Relaxed surfaces of Th2Al (I4/mcm)

Miller indices refer to the conventional cell with roughly a = 7.7 Å, c = 5.7 Å. A slab's termination, or an adsorbate's site, needn't be the most stable one. Unless it was free, the lattice is the bulk crystal's, which may come from another functional.

A (110) slab (4 Al and 8 Th atoms), relaxed in r2SCAN with the first 6 atoms held:
12
Lattice="5.6649 0 0 2.8325 5.4684 0 0 0 24.8266" pbc="T T F"
Th 5.665 1.011 6.719
Th 5.665 4.457 6.719
Th 2.832 2.734 8.128
Al 1.416 0 9.294
Al 4.249 0 9.294
Th 5.665 2.734 10.298
Th 2.832 1.024 12.068
Th 2.832 4.444 12.068
Th 5.665 2.734 13.78
Al 1.416 0 14.813
Al 4.249 0 14.813
Th 2.832 2.734 15.516

A (110) slab with O added as an adsorbate (8 Al, 1 O and 16 Th atoms), relaxed in r2SCAN with the first 12 atoms held:
25
Lattice="2.8325 5.4684 0 -8.4974 5.4684 0 0 0 24.8266" pbc="T T F"
Th -2.832 2.734 6.842
Th -5.665 8.203 6.842
Al -7.081 5.468 7.542
Al -4.249 5.468 7.542
Al -1.416 5.468 7.542
Al 1.416 5.468 7.542
Th 0 2.734 8.573
Th -2.832 8.203 8.573
Th -2.832 4.464 10.298
Th -5.665 6.472 10.298
Th 0 6.472 10.298
Th -5.665 9.933 10.298
Th -0.028 2.717 12.059
Th -2.83 8.217 12.056
Al 1.405 5.446 13.03
Al -1.416 5.452 13.033
Al -7.078 5.47 13.085
Al -4.234 5.499 13.117
Th -2.893 2.72 14.201
Th -5.658 8.213 14.274
Th -0.057 1.079 15.587
Th -0.033 4.378 15.596
Th -5.712 4.546 15.741
Th -2.651 6.368 15.724
O -4 8.103 16.017
